Relaxed structures from a DFT study of these cases:
- isopropoxodimethylaluminium adsorbed on a full inhibitor layer of acetic acid (bound by AcOH → C2H3O2* + ½ H2; 6.7 per nm²) on bare Cu(111)
- the reaction [C2H3O2]* + AlMe2(OiPr) → Me* + [C2H3O2]AlMe(OiPr)* (AlMe2(OiPr) = isopropoxodimethylaluminium) at a full inhibitor layer of acetic acid (bound by AcOH → C2H3O2* + ½ H2; 6.7 per nm²) on bare Cu(111)
- the reaction AlMe2(OiPr) → AlMe(OiPr)* + Me* (AlMe2(OiPr) = isopropoxodimethylaluminium) at a full inhibitor layer of acetic acid (bound by AcOH → C2H3O2* + ½ H2; 6.7 per nm²) on bare Cu(111)
- the reaction AlMe2(OiPr) → C5H12AlO* + H* (by C-H scission; AlMe2(OiPr) = isopropoxodimethylaluminium) at a full inhibitor layer of acetic acid (bound by AcOH → C2H3O2* + ½ H2; 6.7 per nm²) on bare Cu(111)
- isopropoxodimethylaluminium adsorbed on a full inhibitor layer of acetic acid (bound by AcOH → C2H3O2* + ½ H2; 6.7 per nm²), less one molecule per cell, on bare Cu(111)
- the reaction [C2H3O2]* + AlMe2(OiPr) → Me* + [C2H3O2]AlMe(OiPr)* (AlMe2(OiPr) = isopropoxodimethylaluminium) at a full inhibitor layer of acetic acid (bound by AcOH → C2H3O2* + ½ H2; 6.7 per nm²), less one molecule per cell, on bare Cu(111)
- the reaction AlMe2(OiPr) → AlMe(OiPr)* + Me* (AlMe2(OiPr) = isopropoxodimethylaluminium) at a full inhibitor layer of acetic acid (bound by AcOH → C2H3O2* + ½ H2; 6.7 per nm²), less one molecule per cell, on bare Cu(111)
- the reaction AlMe2(OiPr) → C5H12AlO* + H* (by C-H scission; AlMe2(OiPr) = isopropoxodimethylaluminium) at a full inhibitor layer of acetic acid (bound by AcOH → C2H3O2* + ½ H2; 6.7 per nm²), less one molecule per cell, on bare Cu(111)

They can include metastable forms and reference structures, such as a clean host or a free molecule. Learned potentials proposed many of the starting structures, and made any amorphous part.

A slab (AlC25Cu108H43O21), relaxed in r2SCAN+rVV10 with the first 54 atoms held:
198
Lattice="13.0813 0 0 -6.5407 11.3288 0 0 0 30" pbc="T T F"
Cu 2.907 0 6
Cu 7.267 0 6
Cu 11.628 0 6
Cu 0.727 1.259 6
Cu 5.087 1.259 6
Cu 9.448 1.259 6
Cu -1.454 2.518 6
Cu 2.907 2.518 6
Cu 7.267 2.518 6
Cu 0.727 3.776 6
Cu 5.087 3.776 6
Cu 9.448 3.776 6
Cu -1.454 5.035 6
Cu 2.907 5.035 6
Cu 7.267 5.035 6
Cu -3.634 6.294 6
Cu 0.727 6.294 6
Cu 5.087 6.294 6
Cu -1.454 7.553 6
Cu 2.907 7.553 6
Cu 7.267 7.553 6
Cu -3.634 8.811 6
Cu 0.727 8.811 6
Cu 5.087 8.811 6
Cu -5.814 10.07 6
Cu -1.453 10.07 6
Cu 2.907 10.07 6
Cu 1.454 0 8.056
Cu 5.814 0 8.056
Cu 10.174 0 8.056
Cu -0.727 1.259 8.056
Cu 3.634 1.259 8.056
Cu 7.994 1.259 8.056
Cu 1.454 2.518 8.056
Cu 5.814 2.518 8.056
Cu 10.174 2.518 8.056
Cu -0.727 3.776 8.056
Cu 3.634 3.776 8.056
Cu 7.994 3.776 8.056
Cu -2.907 5.035 8.056
Cu 1.454 5.035 8.056
Cu 5.814 5.035 8.056
Cu -0.727 6.294 8.056
Cu 3.634 6.294 8.056
Cu 7.994 6.294 8.056
Cu -2.907 7.553 8.056
Cu 1.454 7.553 8.056
Cu 5.814 7.553 8.056
Cu -5.087 8.811 8.056
Cu -0.727 8.811 8.056
Cu 3.634 8.811 8.056
Cu -2.907 10.07 8.056
Cu 1.454 10.07 8.056
Cu 5.814 10.07 8.056
Cu 8.718 0.004 10.053
Cu 6.534 1.227 10.097
Cu 10.914 1.246 10.114
Cu 2.163 1.258 10.133
Cu 4.346 2.512 10.136
Cu 8.728 2.511 10.083
Cu 6.528 3.737 10.089
Cu 2.182 3.778 10.14
Cu 10.899 3.757 10.11
Cu 0.006 5.007 10.124
Cu 4.348 5.031 10.135
Cu 8.701 5.007 10.071
Cu -2.19 6.297 10.072
Cu 2.16 6.27 10.14
Cu 6.526 6.282 10.092
Cu 0.012 7.541 10.14
Cu 4.339 7.545 10.114
Cu 8.711 7.567 10.072
Cu -2.195 8.799 10.104
Cu 2.153 8.775 10.102
Cu 6.527 8.796 10.108
Cu -0.004 10.046 10.079
Cu -4.383 10.053 10.131
Cu 4.36 10.081 10.095
Cu -2.191 11.308 10.103
Cu 0.011 2.489 10.169
Cu 6.537 11.317 10.193
Cu 9.403 6.278 12.01
Cu 2.872 10.066 12.038
Cu 5.091 1.261 12.112
Cu 9.437 1.254 12.081
Cu 7.292 2.446 12.097
Cu 9.412 3.795 12.135
Cu -1.499 5.038 12.062
Cu 7.234 4.965 12.077
Cu 5.109 6.339 12.143
Cu 7.268 7.541 12.107
Cu 2.862 7.553 12.135
Cu 5.034 8.838 12.084
Cu -1.445 10.035 12.136
Cu -3.627 11.302 12.095
Cu 0.759 11.27 12.09
Cu 11.563 0.031 12.232
Cu 2.926 2.516 12.154
Cu 11.598 2.539 12.152
Cu 0.723 3.752 12.174
Cu 5.114 3.758 12.158
Cu 2.94 5.053 12.206
Cu 0.712 6.286 12.183
Cu -1.465 7.529 12.152
Cu -3.604 8.801 12.165
Cu 7.236 10 12.198
Cu 0.728 1.188 12.287
Cu 0.7 8.821 12.429
H -0.878 8.761 13.106
O 8.318 6.659 13.701
C 1.678 10.078 13.713
O 5.634 0.315 13.781
O -1.787 5.955 13.809
O 8.008 1.995 13.946
O 6.063 4.239 13.929
O 4.906 9.04 14.006
H 2.746 9.883 13.959
O -3.592 11.132 14.005
H 1.521 11.14 13.99
O 11.479 2.571 14.096
O 2.869 2.675 14.083
O 0.851 3.637 14.117
O 9.073 3.951 14.114
O 5.562 6.405 14.108
O 2.757 7.519 14.079
O -3.389 8.364 14.135
O 7.111 9.33 14.097
O 11.199 0.357 14.188
O 3.083 5.315 14.165
O 0.38 6.302 14.159
O 0.928 0.728 14.267
C -4.084 7.404 14.508
C 8.558 2.933 14.621
C 5.843 5.298 14.611
C -0.75 5.98 14.57
C 5.977 9.171 14.64
C 1.954 0.139 14.703
C 11.414 1.481 14.722
C 1.882 3.199 14.678
C 2.908 6.44 14.708
C 5.736 0.464 15.037
H 5.706 2.542 15.237
H 4.153 1.811 15.376
Al 1.04 9.628 15.594
C 5.191 1.683 15.674
O -0.237 10.943 15.778
C 8.895 7.033 15.949
H -1.424 4.572 15.955
C -0.971 5.564 15.983
H 9.205 5.991 16.05
C 8.579 2.74 16.11
C 5.947 5.177 16.103
C 5.898 9.156 16.138
H 3.395 10.538 16.082
C 11.649 1.532 16.207
C 1.928 3.239 16.181
C 2.85 6.528 16.199
H -4.214 10.057 16.215
C -4.461 11.117 16.162
H -0.388 1.257 16.349
H 8.997 1.759 16.332
H 7.85 7.093 16.25
H 5.263 4.4 16.446
H 6.958 4.868 16.368
O 0.202 8.324 16.418
H 7.557 2.728 16.488
H 2.955 3.327 16.531
H -0.039 5.563 16.536
H -1.658 6.262 16.456
H 1.819 6.777 16.461
H 3.458 7.365 16.538
H 5.155 8.431 16.46
H 5.549 10.137 16.461
H 2.917 0.334 16.599
H 1.516 2.306 16.565
H 11.502 2.536 16.596
H 9.155 3.519 16.603
H 1.325 4.056 16.56
H 5.708 6.118 16.59
H -3.576 7.682 16.568
H 6.864 8.959 16.592
H 11.027 0.815 16.74
H 3.159 5.606 16.681
C 2.555 10.243 16.712
H -5.367 11.318 16.727
H 5.316 1.649 16.755
H -2.044 9.365 17.195
H 2.266 11.105 17.324
H 2.913 9.476 17.407
C -0.088 8.676 17.767
H -2.036 7.768 17.977
C -1.591 8.765 17.986
H 0.329 9.671 18.001
H 0.176 6.679 18.55
H 1.637 7.68 18.619
C 0.552 7.689 18.734
H -1.819 9.222 18.953
H 0.319 7.956 19.768

A slab (AlC25Cu108H43O21), relaxed in r2SCAN+rVV10 with the first 54 atoms held:
198
Lattice="13.0813 0 0 -6.5407 11.3288 0 0 0 30" pbc="T T F"
Cu 2.907 0 6
Cu 7.267 0 6
Cu 11.628 0 6
Cu 0.727 1.259 6
Cu 5.087 1.259 6
Cu 9.448 1.259 6
Cu -1.454 2.518 6
Cu 2.907 2.518 6
Cu 7.267 2.518 6
Cu 0.727 3.776 6
Cu 5.087 3.776 6
Cu 9.448 3.776 6
Cu -1.454 5.035 6
Cu 2.907 5.035 6
Cu 7.267 5.035 6
Cu -3.634 6.294 6
Cu 0.727 6.294 6
Cu 5.087 6.294 6
Cu -1.454 7.553 6
Cu 2.907 7.553 6
Cu 7.267 7.553 6
Cu -3.634 8.811 6
Cu 0.727 8.811 6
Cu 5.087 8.811 6
Cu -5.814 10.07 6
Cu -1.453 10.07 6
Cu 2.907 10.07 6
Cu 1.454 0 8.056
Cu 5.814 0 8.056
Cu 10.174 0 8.056
Cu -0.727 1.259 8.056
Cu 3.634 1.259 8.056
Cu 7.994 1.259 8.056
Cu 1.454 2.518 8.056
Cu 5.814 2.518 8.056
Cu 10.174 2.518 8.056
Cu -0.727 3.776 8.056
Cu 3.634 3.776 8.056
Cu 7.994 3.776 8.056
Cu -2.907 5.035 8.056
Cu 1.454 5.035 8.056
Cu 5.814 5.035 8.056
Cu -0.727 6.294 8.056
Cu 3.634 6.294 8.056
Cu 7.994 6.294 8.056
Cu -2.907 7.553 8.056
Cu 1.454 7.553 8.056
Cu 5.814 7.553 8.056
Cu -5.087 8.811 8.056
Cu -0.727 8.811 8.056
Cu 3.634 8.811 8.056
Cu -2.907 10.07 8.056
Cu 1.454 10.07 8.056
Cu 5.814 10.07 8.056
Cu 2.159 1.242 10.135
Cu 6.512 1.25 10.145
Cu 10.906 1.23 10.095
Cu -0.009 2.496 10.128
Cu 4.34 2.478 10.123
Cu 8.708 2.482 10.054
Cu 2.152 3.742 10.082
Cu 6.534 3.761 10.064
Cu 10.882 3.761 10.072
Cu -0.016 5.026 10.085
Cu 4.357 5.019 10.081
Cu 8.733 5.054 10.059
Cu -2.179 6.323 10.076
Cu 2.184 6.256 10.084
Cu 6.541 6.284 10.136
Cu 4.362 7.528 10.139
Cu 8.71 7.548 10.13
Cu 0.002 7.566 10.104
Cu -2.195 8.815 10.145
Cu 2.193 8.774 10.083
Cu -0.006 10.065 10.112
Cu 4.38 10.056 10.127
Cu -2.22 11.318 10.139
Cu 2.158 11.294 10.083
Cu 6.541 8.788 10.171
Cu -4.395 10.051 10.172
Cu 6.53 11.305 10.193
Cu 9.398 3.728 12.045
Cu -1.497 5.036 12.046
Cu 9.419 1.215 12.052
Cu 2.883 2.513 12.141
Cu 7.264 2.53 12.143
Cu 11.562 2.537 12.09
Cu 5.125 3.739 12.064
Cu 0.645 3.818 12.13
Cu 2.918 4.957 12.075
Cu 7.315 4.984 12.1
Cu -3.583 6.287 12.105
Cu 0.73 6.277 12.074
Cu 2.891 7.445 12.13
Cu 0.784 8.85 12.12
Cu 2.902 10.033 12.074
Cu -1.432 10.088 12.116
Cu 7.28 0.025 12.162
Cu 11.551 0.025 12.242
Cu 0.684 1.284 12.193
Cu 5.076 1.281 12.235
Cu 5.108 6.19 12.159
Cu 7.279 7.474 12.212
Cu -1.37 7.576 12.158
Cu 5.019 8.746 12.167
Cu -3.637 8.79 12.18
Cu -3.698 11.325 12.179
Cu 7.171 10.02 12.278
C 8.165 3.902 13.729
O 2.909 3.748 13.834
O -2.512 5.596 13.832
O 8.002 0.853 14.043
O 11.291 2.682 14.013
O 2.247 6.973 14
O 1.334 9.013 14.04
O -1.247 10.189 14.011
O 2.597 0.005 14.117
H 7.544 3.111 14.146
H 9.186 3.761 14.112
O 0.749 4.251 14.103
O 4.978 5.864 14.089
O -0.962 7.173 14.118
O -3.636 8.482 14.103
O 4.772 8.871 14.109
O 11.178 0.452 14.205
O 5.072 1.083 14.212
O 0.855 1.402 14.156
H 7.818 4.854 14.152
O 7.618 7.181 14.173
O 6.768 9.882 14.243
C 1.884 3.996 14.565
C -1.671 6.24 14.555
C 1.689 7.941 14.598
C 1.723 0.677 14.718
C 11.237 1.616 14.687
C -4.503 7.808 14.713
C 5.711 9.423 14.75
C -1.437 11.241 14.684
C 5.196 5.241 15.135
O 5.642 4.036 15.159
C 7.937 0.853 15.291
H 2.919 10.707 15.513
H -0.81 4.942 15.932
O 7.269 1.709 15.964
C 2.108 4.01 16.045
C -1.52 5.773 15.97
C 1.448 7.803 16.075
C 2.097 11.128 16.086
C 1.742 0.639 16.221
C 11.206 1.81 16.18
C -4.383 7.769 16.213
C 5.558 9.498 16.246
C -1.611 11.012 16.159
H 2.968 3.403 16.323
H 2.326 5.041 16.33
H 1.312 6.758 16.336
H 4.249 6.768 16.275
H -2.435 10.307 16.274
H 1.372 10.337 16.267
H -2.464 5.393 16.356
C 4.95 5.952 16.437
H 0.564 8.372 16.357
H 10.272 2.308 16.456
H -1.063 2.484 16.451
H -3.34 7.857 16.51
H 4.509 9.602 16.514
H 0.834 1.071 16.635
H 2.604 1.204 16.58
Al 6.384 3.143 16.553
H 1.211 3.691 16.574
H -1.123 6.559 16.608
H 8.255 6.866 16.628
H 2.312 8.19 16.621
H -4.914 8.637 16.609
H -0.717 10.528 16.556
H -4.677 10.939 16.554
H 4.746 0.606 16.701
H 11.294 0.871 16.718
H 8.503 4.572 16.721
H 5.922 8.567 16.681
H 6.139 10.321 16.653
H 5.904 6.37 16.764
H 8.96 0.194 17.048
H 4.603 5.263 17.207
O 5.029 2.68 17.532
C 7.783 4.187 17.452
H 7.431 5.039 18.041
H 8.349 3.55 18.141
C 5.018 2.616 18.942
H 3.085 1.676 19.034
H 3.026 3.444 19.045
H 5.335 0.485 19.083
H 6.827 1.434 19.073
C 5.799 1.407 19.442
C 3.574 2.576 19.416
H 5.493 3.521 19.357
H 5.827 1.378 20.534
H 3.513 2.567 20.506

A slab (AlC25Cu108H43O21), relaxed in r2SCAN+rVV10 with the first 54 atoms held:
198
Lattice="13.0813 0 0 -6.5407 11.3288 0 0 0 30" pbc="T T F"
Cu 2.907 0 6
Cu 7.267 0 6
Cu 11.628 0 6
Cu 0.727 1.259 6
Cu 5.087 1.259 6
Cu 9.448 1.259 6
Cu -1.454 2.518 6
Cu 2.907 2.518 6
Cu 7.267 2.518 6
Cu 0.727 3.776 6
Cu 5.087 3.776 6
Cu 9.448 3.776 6
Cu -1.454 5.035 6
Cu 2.907 5.035 6
Cu 7.267 5.035 6
Cu -3.634 6.294 6
Cu 0.727 6.294 6
Cu 5.087 6.294 6
Cu -1.454 7.553 6
Cu 2.907 7.553 6
Cu 7.267 7.553 6
Cu -3.634 8.811 6
Cu 0.727 8.811 6
Cu 5.087 8.811 6
Cu -5.814 10.07 6
Cu -1.453 10.07 6
Cu 2.907 10.07 6
Cu 1.454 0 8.056
Cu 5.814 0 8.056
Cu 10.174 0 8.056
Cu -0.727 1.259 8.056
Cu 3.634 1.259 8.056
Cu 7.994 1.259 8.056
Cu 1.454 2.518 8.056
Cu 5.814 2.518 8.056
Cu 10.174 2.518 8.056
Cu -0.727 3.776 8.056
Cu 3.634 3.776 8.056
Cu 7.994 3.776 8.056
Cu -2.907 5.035 8.056
Cu 1.454 5.035 8.056
Cu 5.814 5.035 8.056
Cu -0.727 6.294 8.056
Cu 3.634 6.294 8.056
Cu 7.994 6.294 8.056
Cu -2.907 7.553 8.056
Cu 1.454 7.553 8.056
Cu 5.814 7.553 8.056
Cu -5.087 8.811 8.056
Cu -0.727 8.811 8.056
Cu 3.634 8.811 8.056
Cu -2.907 10.07 8.056
Cu 1.454 10.07 8.056
Cu 5.814 10.07 8.056
Cu 8.716 2.491 10.048
Cu 2.155 1.218 10.1
Cu 6.527 1.247 10.076
Cu 10.893 1.24 10.119
Cu 0.001 2.493 10.127
Cu 4.362 2.485 10.1
Cu 10.884 3.748 10.081
Cu 2.162 3.756 10.076
Cu 6.536 3.767 10.067
Cu -0.025 5.023 10.088
Cu 4.351 5.03 10.086
Cu 8.718 5.028 10.101
Cu -2.191 6.306 10.079
Cu 2.177 6.266 10.116
Cu 6.534 6.303 10.105
Cu 0.004 7.535 10.127
Cu 8.705 7.54 10.127
Cu 4.354 7.553 10.148
Cu -2.199 8.787 10.132
Cu 2.193 8.785 10.088
Cu -0.011 10.055 10.086
Cu -2.204 11.295 10.121
Cu 2.164 11.305 10.124
Cu 6.536 8.803 10.172
Cu -4.39 10.052 10.172
Cu 4.357 10.071 10.162
Cu 6.524 11.314 10.197
Cu -1.522 5.005 12.046
Cu 7.208 0.026 12.112
Cu 5.085 1.266 12.148
Cu 9.375 1.27 12.136
Cu -1.454 2.548 12.109
Cu 2.922 2.498 12.051
Cu 7.283 2.532 12.078
Cu 5.106 3.712 12.078
Cu 9.387 3.703 12.11
Cu 0.708 3.791 12.11
Cu 2.954 4.953 12.112
Cu 7.275 5.02 12.084
Cu 9.457 6.248 12.128
Cu 5.066 6.301 12.124
Cu 0.741 8.807 12.088
Cu -1.45 10.001 12.116
Cu 11.551 0.064 12.236
Cu 0.753 1.292 12.217
Cu 0.721 6.238 12.151
Cu -1.4 7.517 12.162
Cu 2.875 7.474 12.154
Cu 7.274 7.505 12.201
Cu -3.646 8.775 12.161
Cu 5.046 8.797 12.191
Cu 2.861 10.067 12.151
Cu -3.627 11.323 12.164
Cu 7.213 10.075 12.266
O 5.727 5.079 13.672
C 8.575 2.559 13.772
O -2.653 5.534 13.843
O 6.126 0.712 13.856
O 0.732 4.828 13.912
O 1.817 9.594 13.868
O 3.009 0.305 14.091
O -1.457 2.716 14.051
O 2.938 4.526 14.071
O -1.106 7.126 14.123
O 2.475 7.474 14.117
O -3.667 8.557 14.082
O 4.975 8.953 14.13
O -1.184 9.957 14.056
O 11.234 0.515 14.17
O 1.171 1.587 14.156
H 8.966 1.628 14.21
H 7.555 2.639 14.168
H 9.146 3.39 14.213
O 7.594 7.249 14.165
O 6.915 10.073 14.237
C 1.798 4.636 14.589
C -1.816 6.198 14.563
C 2.08 8.568 14.592
C -0.83 11.041 14.562
C 2.128 0.968 14.704
C 11.407 1.654 14.696
C -4.54 7.899 14.701
C 5.871 9.592 14.755
C 5.689 5.01 14.943
H 4.259 6.587 15.116
O 6.268 4.049 15.529
C 5.012 6.083 15.716
H -1.153 4.811 15.967
C -1.694 5.758 15.988
H 5.789 6.808 15.968
C -0.839 11.206 16.04
C 1.674 4.543 16.078
C 1.833 8.686 16.06
C 2.278 1.045 16.196
C 11.328 1.771 16.19
C -4.445 7.923 16.201
H 0.762 8.519 16.214
C 5.652 9.761 16.234
H 5.268 0.841 16.306
H 0.876 3.843 16.329
H 3.078 1.753 16.44
H -2.68 5.568 16.411
H 2.066 9.687 16.418
H 4.627 10.089 16.404
H 0.196 11.223 16.394
H 10.896 2.735 16.459
H 2.612 4.225 16.529
H 1.389 5.525 16.463
H -3.401 7.955 16.507
H -4.911 8.849 16.544
H -1.387 10.389 16.506
H 2.578 0.069 16.577
H 10.741 0.966 16.622
H -0.737 1.731 16.588
H 4.589 5.68 16.636
H -1.145 6.485 16.583
H 2.392 7.928 16.605
H 1.359 1.377 16.672
H 8.123 7.079 16.656
H 5.777 8.802 16.739
H 6.352 10.481 16.654
O 7.584 2.251 17.116
Al 6.466 3.618 17.288
O 8.687 0.376 17.534
O 4.874 3.097 17.748
C 8.284 1.471 17.896
H 8.272 5.281 18.108
H 6.681 6.019 18.265
C 7.227 5.075 18.361
H 3.864 0.768 18.658
H 2.394 2.849 18.699
H 5.577 0.892 19.064
C 4.512 2.781 19.078
H 9.092 2.965 19.207
H 3.089 4.4 19.199
C 4.583 1.276 19.304
C 8.587 2 19.279
C 3.12 3.321 19.366
H 7.217 4.829 19.428
H 9.204 1.294 19.828
H 7.657 2.172 19.826
H 5.211 3.266 19.784
H 4.355 1.022 20.342
H 2.823 3.121 20.397

A slab (C20Cu108H30O20), relaxed in r2SCAN+rVV10 with the first 54 atoms held:
178
Lattice="13.0813 0 0 -6.5407 11.3288 0 0 0 25" pbc="T T F"
Cu 2.907 0 6
Cu 7.267 0 6
Cu 11.628 0 6
Cu 0.727 1.259 6
Cu 5.087 1.259 6
Cu 9.448 1.259 6
Cu -1.454 2.518 6
Cu 2.907 2.518 6
Cu 7.267 2.518 6
Cu 0.727 3.776 6
Cu 5.087 3.776 6
Cu 9.448 3.776 6
Cu -1.454 5.035 6
Cu 2.907 5.035 6
Cu 7.267 5.035 6
Cu -3.634 6.294 6
Cu 0.727 6.294 6
Cu 5.087 6.294 6
Cu -1.454 7.553 6
Cu 2.907 7.553 6
Cu 7.267 7.553 6
Cu -3.634 8.811 6
Cu 0.727 8.811 6
Cu 5.087 8.811 6
Cu -5.814 10.07 6
Cu -1.453 10.07 6
Cu 2.907 10.07 6
Cu 1.454 0 8.056
Cu 5.814 0 8.056
Cu 10.174 0 8.056
Cu -0.727 1.259 8.056
Cu 3.634 1.259 8.056
Cu 7.994 1.259 8.056
Cu 1.454 2.518 8.056
Cu 5.814 2.518 8.056
Cu 10.174 2.518 8.056
Cu -0.727 3.776 8.056
Cu 3.634 3.776 8.056
Cu 7.994 3.776 8.056
Cu -2.907 5.035 8.056
Cu 1.454 5.035 8.056
Cu 5.814 5.035 8.056
Cu -0.727 6.294 8.056
Cu 3.634 6.294 8.056
Cu 7.994 6.294 8.056
Cu -2.907 7.553 8.056
Cu 1.454 7.553 8.056
Cu 5.814 7.553 8.056
Cu -5.087 8.811 8.056
Cu -0.727 8.811 8.056
Cu 3.634 8.811 8.056
Cu -2.907 10.07 8.056
Cu 1.454 10.07 8.056
Cu 5.814 10.07 8.056
Cu 2.157 1.223 10.091
Cu 6.525 1.24 10.066
Cu 10.906 1.244 10.095
Cu -0.005 2.499 10.126
Cu 4.368 2.495 10.108
Cu 8.723 2.473 10.086
Cu 2.161 3.754 10.07
Cu 6.538 3.771 10.074
Cu 10.897 3.755 10.065
Cu -0.027 5.028 10.085
Cu 4.357 5.026 10.089
Cu 8.703 5.039 10.102
Cu -2.195 6.31 10.079
Cu 2.175 6.265 10.111
Cu 6.537 6.298 10.12
Cu -0.001 7.538 10.128
Cu 4.353 7.541 10.143
Cu 8.709 7.545 10.128
Cu -2.194 8.798 10.145
Cu 2.187 8.779 10.089
Cu -0.016 10.053 10.095
Cu 4.35 10.06 10.131
Cu -2.205 11.296 10.128
Cu 2.168 11.295 10.116
Cu 6.537 8.8 10.159
Cu -4.389 10.059 10.169
Cu 6.528 11.316 10.17
Cu 2.915 2.496 12.048
Cu -1.522 5.018 12.048
Cu 7.255 0.036 12.1
Cu 9.43 1.235 12.145
Cu 5.092 1.265 12.134
Cu 7.302 2.513 12.073
Cu -1.477 2.559 12.117
Cu 5.112 3.692 12.109
Cu 9.405 3.721 12.062
Cu 0.694 3.795 12.102
Cu 2.942 4.947 12.093
Cu 0.708 6.246 12.146
Cu 5.064 6.319 12.139
Cu 9.449 6.264 12.132
Cu 0.729 8.8 12.098
Cu 2.865 10.023 12.138
Cu 2.903 0.014 12.176
Cu 11.581 0.032 12.172
Cu 0.724 1.308 12.187
Cu 7.304 4.986 12.152
Cu -1.414 7.538 12.171
Cu 2.872 7.454 12.158
Cu 7.278 7.515 12.193
Cu -3.65 8.806 12.158
Cu 5.043 8.796 12.162
Cu -1.447 10.025 12.159
Cu 7.202 10.092 12.249
O 5.711 5.018 13.516
O 6.302 0.772 13.754
O -2.651 5.531 13.808
O 1.745 9.514 13.805
O 10.497 0.627 13.893
O 0.658 4.861 13.88
O 2.864 4.568 14.036
O 2.946 0.404 14.09
O 1.084 1.656 14.105
O 11.393 2.666 14.076
O -1.163 7.166 14.137
O 7.601 7.338 14.142
O 2.501 7.44 14.124
O -3.676 8.664 14.08
O 4.929 8.958 14.089
O -1.195 10.118 14.111
O 6.786 10.207 14.185
C -0.754 11.201 14.546
C 10.869 1.65 14.594
C 1.733 4.709 14.561
C -1.848 6.21 14.558
C 2.066 8.528 14.576
C 2.035 1.05 14.682
C -4.536 7.982 14.693
C 5.803 9.616 14.728
C 5.504 4.665 14.814
O 5.54 3.506 15.146
H 4.346 6.351 15.365
H 6.069 6.536 15.61
C 5.244 5.831 15.71
C 5.752 0.197 15.99
H -1.237 4.788 15.953
C -1.747 5.753 15.976
C 1.837 8.706 16.032
H 5.458 1.24 16.11
C 10.647 1.608 16.064
C 1.621 4.704 16.051
C 2.123 1.124 16.178
C -4.428 7.959 16.191
H 0.759 8.604 16.2
C 5.643 9.682 16.209
H 9.693 1.138 16.318
H 6.756 0.109 16.421
H 2.911 1.834 16.442
H 0.891 3.953 16.355
H -2.741 5.581 16.386
H 1.251 5.679 16.374
H 2.114 9.711 16.365
H 11.413 0.976 16.521
H 10.719 2.608 16.484
H 2.586 4.503 16.509
H -3.385 8.042 16.489
H 4.66 10.073 16.49
H -1.465 10.851 16.511
H 2.417 0.152 16.571
H 1.18 1.449 16.61
H -1.189 6.46 16.585
H 8.191 7.069 16.614
H 2.37 7.954 16.609
H 5.677 8.673 16.624
H -4.95 8.836 16.577
H 5.129 5.497 16.738
H 6.412 10.296 16.672
O 8.356 0.155 17.741
O 3.711 10.52 18.36
C 2.639 11.116 18.624
C 8.881 0.111 20.077
H 7.821 0.309 20.229
H 9.441 1.007 20.355
H 2.677 10.629 20.724
